Relaxed structures: P63/mmc MoSe2(0001) on Fd-3m MgAl2O4(111)

6 cells of MoSe2(0001) on 2 of MgAl2O4(111), with [1-100] along [1-10]; the film is strained by −0.6% and −0.6% in the plane and +0.7% along its normal. The learned potential PET-MAD placed the film on the substrate, for up to three pairs of terminations. DFT then relaxed up to 6 Å on each side of the interface, with the rest of the substrate held and the rest of the film rigid, and the same atoms of each slab alone.

The strained slab of P63/mmc MoSe2(0001) alone (24 Mo and 48 Se atoms), relaxed in r2SCAN+rVV10:
72
Lattice="-2.8502 4.9368 0 -8.5507 -4.9368 0 0 0 38.4" pbc="T T F"
Se -8.554 -1.658 7.643
Se -5.703 -0.012 7.643
Se -8.554 1.633 7.643
Se -2.853 1.633 7.643
Se -5.703 3.279 7.643
Se -2.853 4.925 7.643
Mo -6.654 -1.658 9.305
Mo -9.504 -0.012 9.305
Mo -3.803 -0.012 9.305
Mo -6.653 1.633 9.305
Mo -0.953 1.633 9.305
Mo -3.803 3.279 9.305
Se -8.554 -1.658 10.968
Se -5.703 -0.012 10.968
Se -8.554 1.633 10.968
Se -2.853 1.633 10.968
Se -5.703 3.279 10.968
Se -2.853 4.924 10.968
Se -6.655 -1.658 14.23
Se -9.505 -0.013 14.23
Se -3.805 -0.013 14.23
Se -6.655 1.633 14.23
Se -0.955 1.633 14.23
Se -3.805 3.279 14.23
Mo -8.556 -1.658 15.896
Mo -5.706 -0.013 15.896
Mo -8.556 1.633 15.896
Mo -2.856 1.633 15.896
Mo -5.706 3.278 15.896
Mo -2.856 4.924 15.896
Se -6.656 -1.658 17.562
Se -9.506 -0.012 17.562
Se -3.806 -0.012 17.562
Se -6.656 1.633 17.562
Se -0.955 1.633 17.562
Se -3.806 3.279 17.562
Se -8.553 -1.662 20.832
Se -5.702 -0.017 20.832
Se -8.553 1.629 20.832
Se -2.852 1.629 20.832
Se -5.702 3.274 20.832
Se -2.852 4.92 20.832
Mo -6.652 -1.663 22.497
Mo -9.502 -0.017 22.497
Mo -3.802 -0.017 22.497
Mo -6.652 1.628 22.497
Mo -0.951 1.628 22.497
Mo -3.802 3.274 22.497
Se -8.552 -1.663 24.163
Se -5.701 -0.018 24.163
Se -8.552 1.628 24.163
Se -2.851 1.628 24.163
Se -5.701 3.273 24.163
Se -2.851 4.919 24.163
Se -6.646 -1.66 27.452
Se -9.496 -0.015 27.452
Se -3.796 -0.014 27.452
Se -6.646 1.631 27.452
Se -0.946 1.631 27.452
Se -3.796 3.277 27.452
Mo -8.547 -1.66 29.107
Mo -5.697 -0.014 29.107
Mo -8.547 1.632 29.107
Mo -2.847 1.632 29.107
Mo -5.697 3.277 29.107
Mo -2.847 4.923 29.107
Se -6.646 -1.659 30.768
Se -9.496 -0.013 30.768
Se -3.795 -0.013 30.768
Se -6.646 1.633 30.768
Se -0.945 1.633 30.768
Se -3.795 3.278 30.768
